Relaxed structures: Al3Tc on amorphous SiO2

The learned potential PET-MAD made the oxide and the electrode by melting and quenching. DFT then relaxed the atoms toward forces of 0.1 eV/Å.

A periodic stack of oxide and electrode (Al57O68Si34Tc19), relaxed in r2SCAN:
178
Lattice="10.5 0 0 0 10.5 0 0 0 26.4704" pbc="T T T"
Si 5.232 1.556 0.052
Si 2.093 7.778 0.117
O 1.614 6.23 0.239
O 6.375 8.165 0.188
Si 4.9 8.901 0.348
O 8.852 9.323 0.349
O 3.816 2.242 0.368
O 8.134 3.677 0.553
Si 2.61 3.045 1.075
Si 7.757 8.387 1.057
O 6.316 1.853 1.203
O 1.693 8.734 1.365
O 8.573 7.063 1.594
Si 7.66 2.587 1.73
O 1.619 2.07 1.888
O 4.542 9.013 1.911
O 8.777 1.444 2.089
O 3.231 4.128 2.123
O 7.215 9.123 2.377
Si 1.421 9.32 2.874
O 10.347 9.829 2.861
Si 5.709 9.207 2.976
Si 8.869 6.689 3.14
O 7.258 3.264 3.159
O 2.216 0.145 3.425
Si 9.435 0.616 3.355
Si 1.595 1.669 3.459
O 5.674 0.161 3.647
O 10.106 5.651 3.596
Si 3.369 4.094 3.749
O 7.508 6.142 3.828
O 1.973 8.091 3.808
O 0.069 1.602 4.017
O 5.501 7.982 3.973
O 4.873 3.726 4.182
O 9.461 7.807 4.239
O 2.419 2.84 4.25
O 2.974 5.575 4.317
O 8.266 0.235 4.441
Si 6.383 3.278 4.544
Si 6.691 0.326 4.914
Si 2.57 7.044 4.899
Si 10.181 6.534 5.031
O 6.441 1.86 5.353
Si 7.467 5.862 5.449
O 6.985 4.339 5.606
Si 5.446 8.079 5.582
O 1.133 6.739 5.762
O 3.816 7.682 5.769
O 6.179 9.565 5.877
O 9.009 5.996 6.037
O 6.409 6.889 6.139
Al 3.381 1.421 7.002
Al 2.647 9.597 7.973
Al 0.888 7.537 8.246
Al 9.897 10.104 8.591
Al 5.345 1.25 8.652
Al 1.535 1.375 8.706
Al 3.259 5.486 8.743
Al 7.505 8.73 9.028
Tc 3.511 3.042 9.05
Al 4.97 8.685 9.069
Al 7.774 1.38 9.204
Al 5.905 3.963 9.572
Al 0.999 3.786 9.65
Tc 2.777 7.719 9.767
Al 7.672 6.162 9.936
Tc 9.79 7.884 10.048
Al 8.646 3.756 10.085
Tc 3.594 0.163 10.152
Tc 10.062 1.682 10.258
Al 1.17 9.95 10.524
Al 1.165 6.195 10.794
Al 6.076 10.316 10.835
Al 5.118 6.619 10.949
Al 8.784 10.053 10.99
Al 2.105 2.078 11.189
Al 3.555 4.372 11.189
Al 4.814 2.1 11.318
Tc 7.271 8.177 11.735
Tc 7.476 1.881 11.848
Al 3.714 8.753 11.825
Al 9.248 6.259 12.119
Al 7.288 4.362 12.405
Tc 0.955 8.362 12.382
Al 9.702 2.81 12.505
Al 1.328 4.415 12.665
Tc 3.156 6.318 12.73
Al 2.487 0.23 12.94
Al 10.312 0.286 12.882
Tc 4.988 0.084 13.128
Tc 3.301 2.938 13.414
Al 5.558 7.702 13.479
Al 7.428 10.383 13.45
Al 9.131 8.309 13.574
Al 5.714 2.367 13.747
Al 5.17 5.014 13.935
Al 1.066 6.734 14.214
Tc 7.612 6.12 14.257
Al 1.055 2.309 14.377
Tc 3.121 8.625 14.39
Al 9.754 4.653 14.536
Tc 9.083 1.573 14.755
Al 2.76 4.905 14.938
Tc 0.752 9.281 15.033
Al 7.421 3.711 15.169
Tc 3.084 0.884 15.339
Al 5.112 9.582 15.587
Tc 4.581 6.851 15.671
Al 6.697 1.129 15.833
Al 8.721 9.795 15.856
Al 9.718 7.311 15.964
Tc 4.863 3.423 16.116
Al 7.003 7.72 16.199
Al 0.605 0.859 16.489
Al 2.068 7.324 16.54
Tc 0.744 5.199 16.608
Al 2.305 3.007 16.677
Al 9.908 3.091 16.761
Al 6.12 5.424 17.055
Al 2.668 9.658 17.062
Al 8.639 5.315 17.197
Al 4.472 1.281 17.342
Al 3.374 5.234 17.389
Al 6.967 3.021 17.7
Al 8.702 1.02 17.766
Al 10.4 9.222 17.834
Al 0.187 6.732 18.444
O 3.099 10.024 20.313
O 3.152 2.371 20.437
O 4.446 4.882 20.422
O 7.671 0.721 20.577
O 4.791 7.635 20.585
O 9.77 9.44 20.783
O 5.635 2.588 20.962
Si 4.311 9.151 21.015
O 5.414 10.363 21.048
Si 2.752 0.943 21.104
Si 4.226 3.406 21.12
O 1.146 0.919 21.271
Si 6.314 1.189 21.367
Si 4.729 6.191 21.396
Si 8.418 10.086 21.469
Si 0.193 10.283 21.877
O 7.346 9.037 22.094
O 6.04 5.734 22.318
O 3.455 6.24 22.416
O 3.789 8.876 22.531
O 9.345 0.394 22.59
O 3.542 0.932 22.555
O 3.708 3.701 22.648
O 6.85 1.436 22.886
O 1.006 9.356 22.904
Si 3.406 5.054 23.533
Si 3.942 10.154 23.508
Si 6.762 8.918 23.626
O 5.527 9.985 23.929
Si 6.117 5.922 23.982
O 6.094 7.53 24.024
O 1.986 5.095 24.308
Si 7.224 1.913 24.384
O 8.232 3.178 24.378
O 8.159 9.041 24.424
O 4.705 5.286 24.52
Si 1.263 9.588 24.487
O 2.773 10.213 24.646
O 7.361 5.433 24.938
O 5.805 2.188 25.134
O 0.003 10.422 25.089
O 8.012 0.877 25.349
O 1.27 8.191 25.256
Si 8.942 10.072 25.393
Si 8.456 4.319 25.52
O 10 4.907 25.505
Si 1.137 5.016 25.714
O 3.689 7.996 26.228
O 1.665 3.676 26.416
O 5.015 10.454 26.372

A periodic stack of oxide and electrode (Al57O68Si34Tc19), relaxed in r2SCAN:
178
Lattice="10.5 0 0 0 10.5 0 0 0 27.2369" pbc="T T T"
O 1.428 6.721 0.005
O 3.572 0.816 0.186
O 2.633 4.385 0.675
O 5.222 9.361 0.919
O 9.989 8.352 1.085
Si 6.612 8.562 1.069
Si 0.473 7.08 1.28
O 7.77 9.635 1.386
Si 4.178 10.488 1.414
O 10.15 5.685 1.459
O 9.987 0.395 1.97
O 1.608 2.144 1.957
Si 9.241 9.459 2.031
O 2.917 9.664 2.017
Si 2.358 3.603 2.098
O 6.449 7.416 2.236
O 4.898 1.105 2.343
O 9.798 3.106 2.433
Si 0.165 1.718 2.627
O 1.359 7.542 2.572
Si 10.279 4.641 2.704
O 3.724 3.357 2.915
O 3.885 7.333 2.928
O 1.38 4.528 3.008
Si 2.652 8.401 2.996
Si 5.368 7.735 3.4
O 9.006 8.889 3.534
Si 4.47 2.071 3.562
O 5.456 9.377 3.679
O 9.505 5.439 3.841
O 0.408 1.265 4.178
O 5.705 2.688 4.419
O 3.534 1.184 4.539
O 2.539 9.077 4.465
O 8.426 2.675 4.694
O 7.171 4.968 4.976
O 5.643 7.434 4.996
Si 6.979 3.333 5.131
Si 8.751 8.787 5.138
Si 8.689 5.59 5.212
Si 5.747 9.081 5.284
Si 3.108 10.337 5.34
O 8.761 7.195 5.57
O 7.297 9.422 5.612
Si 0.278 0.634 5.673
O 9.893 9.759 5.776
O 4.503 9.79 6.075
O 1.794 0.294 6.205
O 9.448 4.538 6.244
Si 8.954 2.95 6.277
O 10.042 1.789 6.593
O 7.33 2.977 6.736
Al 8.024 7.493 8.948
Al 3.388 3.053 9.021
Al 0.365 4.102 8.957
Al 7.983 9.957 9.053
Al 8.371 4.918 9.277
Al 2.87 0.431 9.522
Al 3.152 6.527 9.581
Al 5.421 0.36 9.666
Al 0.175 6.525 9.823
Al 10.391 0.482 9.884
Al 1.556 8.691 9.897
Al 6.055 2.898 9.973
Al 9.115 2.675 10.264
Al 5.955 6.355 10.325
Tc 1.406 2.364 10.369
Tc 4.268 4.598 10.711
Al 4.104 8.692 10.763
Tc 9.67 8.805 10.778
Tc 7.511 0.882 11.005
Al 1.943 4.753 11.195
Al 6.925 8.806 11.318
Al 8.548 6.607 11.425
Al 3.635 2.283 11.604
Tc 7.271 4.348 11.601
Tc 10.126 4.573 11.646
Al 1.648 0.156 11.906
Tc 4.76 0.155 12.253
Al 9.435 0.153 12.537
Al 3.701 6.42 12.473
Al 0.467 7.216 12.525
Al 6.175 2.171 12.844
Al 0.85 2.549 12.917
Al 8.698 2.721 12.953
Al 6.581 6.311 13.112
Al 4.982 4.304 13.173
Tc 5.109 8.28 13.359
Al 7.034 10.312 13.418
Tc 8.416 8.202 13.534
Al 2.897 9.214 13.606
Al 8.854 5.454 13.656
Al 0.902 4.958 13.799
Tc 0.46 9.344 13.966
Al 3.546 2.077 14.313
Tc 2.329 6.964 14.537
Tc 7.097 3.943 14.612
Al 4.951 0.018 14.861
Al 10.208 1.023 15.029
Al 3.123 4.619 14.964
Tc 5.149 6.089 15.251
Al 10.093 7.402 15.268
Al 6.526 8.255 15.372
Tc 1.373 2.867 15.511
Al 7.18 1.603 15.584
Al 9.414 3.579 15.556
Tc 8.446 9.809 15.579
Al 2.059 0.086 15.668
Al 7.733 5.912 16.068
Tc 4.06 8.617 16.194
Al 5.255 3.676 16.366
Al 1.033 5.29 16.406
Al 1.724 7.969 16.721
Tc 4.155 1.353 16.849
Tc 3.427 5.972 17.166
Tc 10.45 9.619 17.297
Al 5.896 9.926 17.334
Al 0.835 1.497 17.522
Al 2.854 3.492 17.539
Al 5.69 7.119 17.619
Al 8.502 0.697 17.879
Al 9.812 6.803 17.863
Al 8.027 8.586 17.908
Al 2.765 10.167 18.162
Al 6.184 1.785 18.28
Al 1.598 6.026 18.861
Al 3.524 7.824 18.888
Al 0.86 8.543 19.365
O 0.274 3.733 20.065
O 2.528 2.663 20.906
O 6.131 6.185 21.036
O 5.015 1.408 21.065
Si 0.938 2.626 21.135
O 0.398 1.093 21.212
O 8.613 4.794 21.221
O 0.17 8.775 21.265
Si 10.212 4.641 21.353
Si 3.984 2.617 21.571
O 4.699 4.042 21.55
Si 7.575 5.913 21.781
O 0.305 6.1 21.833
O 8.461 7.27 21.912
Si 0.27 10.264 22.11
Si 5.341 5.345 22.241
Si 10.05 7.48 22.181
O 0.38 3.546 22.389
Si 4.947 0.746 22.576
O 4.223 9.804 22.701
O 9.367 10.224 22.938
O 1.585 10.104 23.023
O 3.883 1.936 23.067
O 6.783 5.216 23.068
O 4.2 5.965 23.178
O 6.313 0.833 23.432
O 10.206 7.966 23.733
Si 2.95 9.556 23.704
O 2.83 7.988 24.064
Si 9.208 9.187 24.215
O 7.782 8.463 24.439
O 10.388 2.114 24.504
Si 3.879 6.828 24.515
O 5.268 7.56 24.936
O 3.244 10.383 25.044
Si 6.378 0.972 25.064
O 7.833 1.574 25.485
Si 6.518 8.429 25.465
O 9.602 10.142 25.473
Si 9.437 1.279 25.579
O 5.075 1.809 25.555
O 3.237 5.848 25.648
O 2.363 2.263 25.65
Si 0.829 2.757 25.727
O 6.163 9.992 25.67
Si 3.573 1.224 25.887
O 0.965 4.371 25.917
Si 2.072 5.326 26.684
O 10.302 1.977 26.815
O 6.936 7.823 26.901

A periodic stack of oxide and electrode (Al57O68Si34Tc19), relaxed in r2SCAN:
178
Lattice="10.5 0 0 0 10.5 0 0 0 27.8185" pbc="T T T"
Si 2.922 5.374 0.034
O 0.623 2.202 0.078
Si 1.421 9.603 0.177
Si 0.216 6.68 0.511
O 0.835 8.162 0.547
O 1.392 5.558 0.573
O 3.739 4.457 1.126
O 6.26 8.359 1.099
Si 3.73 2.818 1.185
O 1.271 0.074 1.468
Si 0.981 1.672 1.575
O 9.647 6.626 1.719
O 4.922 2.059 1.966
O 2.362 2.409 1.98
O 6.808 0.157 2.359
Si 6.633 9.025 2.517
O 10.264 1.935 2.63
Si 5.933 1.372 3.014
O 8.049 8.368 3.046
Si 9.175 7.174 3.159
O 5.287 8.767 3.455
O 6.719 2.65 3.644
O 8.463 5.941 3.927
O 0.069 7.472 4
O 2.837 10.32 4.071
Si 10.044 2.262 4.211
O 5.256 0.627 4.3
O 10.12 3.872 4.391
Si 4.378 9.754 4.393
O 0.796 1.513 4.907
O 8.649 1.824 4.992
Si 9.141 4.998 5.047
O 4.352 4.505 5.068
Si 2.229 0.866 5.173
Si 7.289 2.78 5.162
O 2.011 5.724 5.212
Si 0.795 6.843 5.34
O 3.361 1.993 5.374
O 7.89 4.192 5.705
O 4.077 9.054 5.826
Si 4.383 3.094 5.906
O 10.079 5.938 6
O 5.925 2.594 6.119
Si 3.307 5.283 6.08
O 1.483 8.08 6.109
O 2.024 0.075 6.624
Si 2.738 8.918 6.827
O 3.383 3.821 7.099
O 3.756 6.393 7.104
Al 1.026 0.574 8.239
Al 7.798 7.459 8.219
Al 8.992 9.917 8.426
Al 9.257 2.038 8.528
Al 3.717 6.311 8.896
Al 2.849 3.471 8.992
Al 10.237 7.697 9.125
Al 2.8 8.81 9.243
Al 0.209 4.993 9.422
Al 6.515 4.736 9.543
Al 7.187 1.075 9.758
Tc 0.689 2.551 9.941
Al 5.867 7.634 9.919
Tc 0.669 9.768 10.323
Al 5.135 10.107 10.258
Al 2.627 0.919 10.437
Al 4.869 2.271 10.431
Tc 1.662 6.822 10.491
Al 8.353 6.365 10.562
Tc 7.943 9.131 10.626
Al 8.509 3.375 10.774
Tc 4.375 4.683 10.793
Al 9.384 0.877 11.183
Al 1.933 4.379 11.318
Al 3.782 6.926 11.518
Al 10.169 7.897 11.835
Tc 9.978 5.006 11.932
Al 2.561 8.947 12.016
Al 5.938 6.133 12.22
Tc 5.24 8.787 12.412
Al 7.135 0.213 12.532
Al 0.279 2.756 12.544
Tc 2.968 2.496 12.633
Al 1.244 0.41 12.745
Al 5.82 3.2 12.735
Al 4.453 0.585 12.781
Al 7.725 8.033 12.876
Al 1.383 6.301 13.019
Tc 9.447 9.911 13.244
Tc 8.346 2.446 13.296
Al 7.909 5.045 13.412
Al 4.018 4.908 13.725
Tc 9.667 6.844 14.235
Al 3.897 7.591 14.192
Al 0.81 8.749 14.442
Tc 6.406 6.795 14.623
Tc 2.997 9.958 14.592
Al 9.962 4.149 14.664
Al 6.481 1.558 14.848
Tc 0.615 1.681 14.841
Al 1.972 3.851 14.806
Al 5.722 9.398 14.802
Al 8.899 0.638 15.343
Al 3.369 1.83 15.256
Tc 5.946 4.025 15.35
Al 8.268 8.646 15.337
Tc 2.04 6.332 15.395
Al 8.232 5.726 16.026
Al 4.469 6.412 16.387
Al 8.159 2.898 16.525
Tc 3.942 4.01 16.585
Al 10.436 7.311 16.715
Al 2.587 8.334 16.728
Al 0.887 10.373 16.723
Tc 6.879 0.028 16.915
Al 4.4 10.143 16.87
Al 5.408 2.112 17.228
Al 1.362 2.452 17.2
Al 6.392 8.035 17.16
Al 1.339 5.067 17.378
Al 6.308 5.061 17.719
Tc 9.659 1.268 17.932
Al 9.003 9.347 17.892
Al 8.987 5.889 18.514
Al 7.418 1.474 18.935
Al 9.958 3.502 18.897
Si 9.844 1.13 20.362
O 6.586 2.064 20.355
O 10.434 2.867 20.655
O 0.418 0.088 21.107
O 0.63 7.859 21.358
O 1.079 5.112 21.537
O 8.643 1.161 21.559
Si 7.037 1.422 21.755
O 6.22 0.004 21.935
Si 0.27 3.75 21.973
Si 0.446 9.323 22.11
Si 1.092 6.58 22.262
O 9.445 4.233 22.807
O 2.563 6.929 22.857
O 9.523 9.245 22.88
O 1.1 2.786 22.982
O 6.674 2.276 23.126
O 4.37 8.834 23.089
O 1.724 9.393 23.148
Si 5.694 9.74 23.264
O 0.04 6.487 23.503
Si 2.907 8.348 23.59
O 6.956 8.806 23.727
Si 9.808 5.169 24.097
Si 8.499 9.189 24.105
O 5.297 0.411 24.337
Si 5.903 1.92 24.52
Si 0.972 2.866 24.598
O 8.419 0.137 24.814
O 4.81 3.029 24.98
O 0.426 4.354 24.961
O 8.529 5.598 24.98
O 2.366 2.441 25.247
O 2.891 8.107 25.202
O 9.044 8.163 25.215
O 10.433 1.841 25.268
O 6.821 1.838 25.858
Si 3.587 3.106 26.037
Si 8.673 6.836 26.03
Si 7.781 0.607 26.228
O 3.129 4.612 26.43
O 5.148 8.425 26.451
Si 3.585 8.181 26.662
Si 10.42 1.265 26.767
O 0.605 10.296 26.781
O 7.353 7.126 26.902
O 9.914 6.441 26.967
O 7.168 9.84 26.99
O 8.892 1.167 27.242
Si 6.491 8.431 27.322
O 3.822 2.32 27.451
O 2.953 9.403 27.525
O 3.475 6.857 27.59

A periodic stack of oxide and electrode (Al57O68Si34Tc19), relaxed in r2SCAN:
178
Lattice="10.5 0 0 0 10.5 0 0 0 26.6479" pbc="T T T"
Si 1.431 2.073 0.059
Si 7.384 3.772 0.153
O 6.07 4.699 0.242
O 0.023 2.527 0.733
O 8.71 4.51 0.709
Si 4.594 5.147 0.718
O 8.278 8.984 0.886
O 7.198 2.438 1.054
O 2.563 1.939 1.174
O 0.738 5.004 1.281
Si 10.037 3.918 1.411
O 4.599 6.586 1.472
Si 3.528 7.804 1.455
O 3.996 4.049 1.731
O 2.069 7.242 1.847
O 9.934 7.195 1.914
O 4.97 1.596 2.088
Si 3.655 2.539 2.199
Si 0.786 6.352 2.185
Si 9.173 8.589 2.167
Si 6.488 2.022 2.442
O 3.935 8.933 2.522
O 10.293 9.695 2.528
O 9.76 3.747 3.004
O 7.354 0.856 3.18
O 8.183 8.552 3.44
O 6.365 3.265 3.501
O 1.037 1.112 3.668
O 3.124 2.582 3.724
O 0.768 5.827 3.729
O 7.439 6.021 3.696
Si 0.203 10.283 3.976
Si 4.392 8.945 4.065
Si 7.223 7.561 4.24
O 5.737 8.094 4.226
Si 10.485 4.495 4.263
O 4.545 10.476 4.541
Si 1.858 2.133 4.638
Si 7.94 0.775 4.715
O 9.391 0.144 4.844
O 0.978 9.176 4.874
O 1.002 3.478 4.956
O 3.323 8.211 5.033
Si 6.582 3.109 5.11
Si 7.885 5.577 5.229
O 7.99 2.303 5.272
O 9.364 4.967 5.333
O 5.407 2.2 5.749
O 6.875 10.493 5.661
Si 5.335 0.564 5.841
O 6.764 4.554 5.809
O 7.733 7.128 5.771
O 2.107 1.355 6.01
Si 2.09 8.697 5.965
O 4.667 0.06 7.173
Al 1.272 1.114 7.549
Al 2.117 8.992 8.395
Al 9.03 2.648 8.513
Al 1.572 5.103 8.493
Al 10.081 9.29 8.613
Al 7.385 4.558 8.776
Al 4.521 0.408 8.871
Al 9.064 6.798 8.917
Al 7.658 0.381 8.973
Al 3.485 3.168 9.229
Tc 0.938 2.803 9.295
Al 3.575 6.82 9.362
Al 6.627 6.804 9.757
Tc 0.853 7.198 9.822
Al 6.055 2.466 9.961
Al 2.236 0.872 10.167
Al 10.147 4.762 10.161
Al 9.93 0.918 10.318
Tc 5.125 4.899 10.251
Al 5.938 9.239 10.284
Tc 8.429 8.799 10.508
Tc 3.429 9.117 10.61
Al 2.574 4.981 11.037
Al 0.703 9.266 11.362
Tc 9.076 2.959 11.504
Al 7.311 4.635 11.453
Al 4.55 0.653 11.627
Al 1.116 2.814 11.747
Al 4.525 7.08 11.733
Al 9.721 6.951 11.789
Al 7.609 0.543 11.896
Tc 6.231 2.56 12.544
Al 1.79 7.126 12.525
Al 7.107 6.971 12.639
Tc 2 0.567 12.704
Al 3.606 2.727 12.798
Tc 5.97 9.14 12.834
Al 10.042 0.837 12.986
Al 5.125 4.792 13.014
Al 10.305 4.679 13.141
Al 8.689 8.911 13.213
Al 3.529 9.149 13.4
Tc 2.464 4.937 13.637
Tc 7.79 4.943 13.924
Al 5.21 0.906 14.069
Al 8.731 2.592 14.213
Al 1.418 2.728 14.297
Tc 10.321 6.98 14.298
Al 1.04 9.208 14.316
Al 5.006 7.252 14.498
Tc 7.622 0.302 14.634
Al 6.323 3.138 15.037
Al 2.79 0.543 15.114
Tc 7.336 7.762 15.216
Tc 2.662 7.383 15.305
Tc 0.222 0.963 15.414
Al 3.665 3.486 15.472
Tc 5.081 9.631 15.649
Al 9.33 9.24 15.734
Al 1.234 5.261 15.791
Al 9.096 5.607 16.02
Al 6.44 5.498 16.128
Al 10.357 3.144 16.588
Al 6.167 1.21 16.82
Al 0.722 7.795 16.833
Al 3.771 5.725 16.877
Al 8.771 1.053 17.002
Al 3.11 9.107 17.062
Al 5.586 7.76 17.232
Tc 5.199 3.589 17.346
Tc 7.359 9.529 17.349
Al 3.646 1.404 17.445
Al 7.75 3.59 17.378
Al 1.179 0.31 17.675
Al 8.298 7.304 17.698
Al 9.645 9.443 18.466
O 4.974 3.729 19.67
O 7.569 2.962 20.573
O 2.685 2.019 20.739
O 10.402 3.065 20.73
Si 3.778 3.28 20.78
Si 6.17 3.774 20.866
O 2.494 4.323 20.992
O 9.15 0.857 21.296
Si 8.962 2.471 21.323
Si 1.458 3.041 21.286
O 6.544 5.292 21.29
O 0.058 8.985 21.311
O 8.666 6.848 21.458
O 5.014 3.16 21.899
Si 9.68 7.876 22.179
Si 9.849 10.225 22.198
Si 7.406 6.22 22.298
O 1.254 2.76 22.865
O 8.667 2.86 22.855
O 6.6 7.467 22.944
O 8.845 9.123 22.9
O 0.031 7.038 23.268
O 0.26 0.367 23.374
O 7.966 5.314 23.511
O 2.211 4.888 23.811
Si 8.623 3.94 24.051
Si 1.19 3.697 24.169
O 4.831 9.202 24.185
O 3.169 7.202 24.308
Si 6.213 8.285 24.284
O 10.166 4.168 24.471
Si 0.261 7.444 24.833
O 1.039 8.863 24.858
Si 0.428 10.347 24.916
Si 2.574 5.886 25.008
O 7.274 9.192 25.048
Si 4.133 8.121 25.203
O 7.712 3.385 25.257
O 5.546 7.271 25.395
O 1.796 3.128 25.541
O 1.144 6.364 25.631
O 9.333 7.644 25.555
O 9.484 10.319 25.631
O 1.37 0.699 25.873
Si 8.575 9.03 25.953
O 3.578 5.29 26.105
O 3.489 8.499 26.63

A periodic stack of oxide and electrode (Al57O68Si34Tc19), relaxed in r2SCAN:
178
Lattice="10.5 0 0 0 10.5 0 0 0 27.4683" pbc="T T T"
Si 0.954 5.47 0.07
O 1.656 1.235 0.169
Si 0.673 2.534 0.357
O 7.765 9.038 0.51
O 4.953 7.357 0.656
O 1.134 4.016 0.782
O 1.217 9.189 0.795
O 0.698 6.63 1.182
Si 5.771 4.481 1.388
O 10.093 2.147 1.516
O 7.024 5.586 1.467
O 4.341 5.148 1.771
Si 1.365 7.958 1.855
Si 4.324 6.777 2.024
Si 7.771 9.357 2.076
O 2.881 7.492 2.237
O 6.334 10.14 2.298
O 9.184 10.095 2.436
O 6.45 3.598 2.62
O 9.141 4.339 2.599
Si 7.615 4.772 2.774
Si 9.908 2.962 2.899
O 7.697 8.071 3.063
O 0.63 8.531 3.205
O 5.272 7.028 3.311
Si 10.399 9.958 3.537
O 1.093 0.625 3.619
O 0.858 3.229 3.583
Si 5.696 0.002 3.728
O 4.435 1.009 3.852
O 9.047 2.123 3.985
Si 6.755 7.134 3.994
O 7.441 5.664 4.094
O 6.948 0.663 4.511
Si 1.351 2.005 4.526
O 5.179 9.289 4.681
O 9.637 10.199 4.977
O 2.8 2.439 5.095
Si 9.39 1.283 5.348
Si 4.021 1.41 5.397
O 6.759 7.602 5.549
O 0.346 1.859 5.818
Si 6.757 0.999 6.083
O 5.413 1.942 6.139
Si 5.747 8.755 6.145
O 3.403 0.302 6.391
O 8.236 1.564 6.466
O 6.518 10.078 6.831
Al 3.16 0.175 8.109
Al 4.605 8.092 8.177
Al 6.709 5.488 8.316
Al 1.989 2.968 8.469
Al 0.293 5.218 8.694
Al 2.687 6.552 8.865
Al 4.313 4.157 8.985
Al 8.525 3.781 9.203
Tc 8.645 6.526 9.547
Al 8.88 1.271 9.77
Al 6.366 2.358 9.85
Al 1.008 0.307 10.002
Tc 5.06 6.335 9.992
Tc 3.048 9.029 9.952
Al 9.161 9.136 9.962
Al 5.229 10.435 9.996
Tc 3.606 1.913 10.051
Tc 0.269 2.795 10.135
Al 0.656 7.527 10.19
Al 6.842 8.167 10.273
Tc 2.16 4.739 10.575
Al 9.903 4.97 11.059
Al 7.134 5.146 11.102
Tc 7.361 10.47 11.287
Al 4.492 4.201 11.516
Al 3.108 6.881 11.493
Al 2.926 0.121 11.849
Al 9.046 7.457 11.94
Tc 8.1 2.907 12
Al 10.195 1.294 12.191
Al 5.592 1.611 12.188
Al 2.376 2.661 12.166
Al 5.19 8.969 12.192
Tc 0.417 9.238 12.279
Al 0.925 6.548 12.861
Tc 0.356 3.791 12.984
Al 5.155 6.469 13.18
Tc 2.996 8.56 13.33
Al 7.499 8.969 13.405
Al 6.381 3.885 13.532
Tc 2.927 4.857 13.458
Al 8.827 5.095 13.535
Al 4.469 0.27 14.182
Al 1.692 0.379 14.195
Tc 7.052 0.882 14.262
Al 9.521 10.211 14.365
Tc 9.344 7.396 14.529
Al 9.201 2.51 14.566
Al 4.102 2.926 14.722
Al 1.064 8.339 14.868
Tc 5.546 8.515 14.901
Al 1.469 2.983 15.071
Al 3.294 6.688 15.126
Al 7.143 6.519 15.168
Al 0.493 5.403 15.25
Tc 5.22 5.063 15.409
Al 6.887 3.117 15.942
Al 3.394 9.241 15.927
Al 7.643 9.135 16.12
Tc 3.019 1.267 16.377
Al 5.564 0.638 16.47
Al 0.416 0.905 16.533
Tc 2.487 4.681 16.674
Al 8.315 1.071 16.769
Al 10.107 8.686 17.032
Al 9.073 6.054 17.125
Al 5.129 7.462 17.06
Al 4.597 3.18 17.311
Tc 9.885 3.208 17.501
Al 2.161 7.272 17.458
Al 6.581 5.34 17.619
Al 1.981 9.883 17.953
Al 1.806 2.585 18.063
Al 4.163 5.516 18.38
Al 7.624 3.101 18.52
Al 0.761 5.188 18.478
Si 10.206 2.791 19.674
O 1.295 5.858 19.993
O 7.17 3.552 20.127
O 1.158 2.002 20.169
O 9.518 3.082 21.137
Si 8.096 3.909 21.381
Si 1.809 6.051 21.486
O 2.377 10.36 21.504
Si 1.375 1.164 21.597
O 8.54 5.467 21.565
O 10.407 0.374 21.745
O 2.464 7.568 21.669
O 9.445 7.946 21.832
O 2.845 4.818 21.857
Si 2.255 8.995 22.428
Si 9.888 9.43 22.424
O 0.539 5.912 22.477
Si 9.501 6.419 22.471
O 2.011 2.326 22.614
O 7.26 3.437 22.678
O 4.565 2.984 22.926
Si 3.045 3.612 22.951
O 8.5 9.836 23.124
O 0.78 9.015 23.155
Si 6.079 2.691 23.491
O 6.497 1.097 23.561
O 3.246 9.212 23.689
O 9.05 6.215 24.018
Si 7.807 0.344 24.165
O 2.81 4.415 24.384
O 8.951 1.432 24.575
O 2.236 7.119 24.787
O 6.134 3.258 24.988
Si 2.686 8.674 25.12
Si 2.966 5.745 25.323
O 7.531 10.002 25.521
O 4.519 6.123 25.643
Si 9 6.077 25.632
O 1.589 9.692 25.757
O 7.836 4.999 26.033
O 6.386 7.801 26.023
Si 9.27 1.644 26.146
O 8.88 7.627 26.122
O 3.888 8.635 26.186
Si 6.991 3.63 26.291
O 10.464 2.707 26.369
O 10.333 5.539 26.38
Si 7.676 8.659 26.426
Si 4.927 7.442 26.52
O 9.904 0.251 26.799
O 7.931 2.364 26.754
O 2.383 5.587 26.814
Si 0.974 10.319 27.125
O 5.828 3.794 27.418
